Relaxed crystal structures

ZrCl2 (R-3m), relaxed in HSE06+D3:
{"group": "R-3m", "cell": {"a": 3.345, "c": 37.855}, "sites": [["Cl", "6c", 0, 0, 0.7948], ["Cl", "6c", 0, 0, 0.705], ["Zr", "6c", 0, 0, 0.0832]]}

HfCl2 (R-3m), relaxed in HSE06+D3:
{"group": "R-3m", "cell": {"a": 3.295, "c": 38.214}, "sites": [["Cl", "6c", 0, 0, 0.7949], ["Cl", "6c", 0, 0, 0.7051], ["Hf", "6c", 0, 0, 0.0833]]}

ZrClF (R-3m), relaxed in HSE06+D3:
{"group": "R-3m", "cell": {"a": 3.217, "c": 33.161}, "sites": [["F", "6c", 0, 0, 0.8027], ["Cl", "6c", 0, 0, 0.7112], ["Zr", "6c", 0, 0, 0.0969]]}

ScOI (R-3m), relaxed in HSE06+D3:
{"group": "R-3m", "cell": {"a": 3.654, "c": 30.13}, "sites": [["Sc", "6c", 0, 0, 0.1245], ["O", "6c", 0, 0, 0.1931], ["I", "6c", 0, 0, 0.3893]]}

TiCl2 (R-3m), relaxed in HSE06+D3:
{"group": "R-3m", "cell": {"a": 3.278, "c": 36.768}, "sites": [["Cl", "6c", 0, 0, 0.7928], ["Cl", "6c", 0, 0, 0.7071], ["Ti", "6c", 0, 0, 0.0833]]}

TiCl2 (R-3m), no spin, relaxed in HSE06+D3:
{"group": "R-3m", "cell": {"a": 3.193, "c": 36.671}, "sites": [["Cl", "6c", 0, 0, 0.7928], ["Cl", "6c", 0, 0, 0.7072], ["Ti", "6c", 0, 0, 0.0833]]}

HfCl2 (R-3m), relaxed in HSE06+D3:
{"group": "R-3m", "cell": {"a": 3.293, "c": 39.504}, "sites": [["Cl", "6c", 0, 0, 0.0425], ["Cl", "6c", 0, 0, 0.1294], ["Hf", "6c", 0, 0, 0.7526]]}

CuSbI (R-3m), relaxed in HSE06+D3:
{"group": "R-3m", "cell": {"a": 4.071, "c": 34.774}, "sites": [["Cu", "6c", 0, 0, 0.687], ["I", "6c", 0, 0, 0.3879], ["Sb", "6c", 0, 0, 0.8104]]}

ThNI (R-3m), relaxed in HSE06+D3:
{"group": "R-3m", "cell": {"a": 4.025, "c": 32.124}, "sites": [["Th", "6c", 0, 0, 0.1218], ["N", "6c", 0, 0, 0.1948], ["I", "6c", 0, 0, 0.3835]]}

HfBrCl (R-3m), relaxed in HSE06+D3:
{"group": "R-3m", "cell": {"a": 3.365, "c": 39.438}, "sites": [["Cl", "6c", 0, 0, 0.7963], ["Br", "6c", 0, 0, 0.7064], ["Hf", "6c", 0, 0, 0.0867]]}
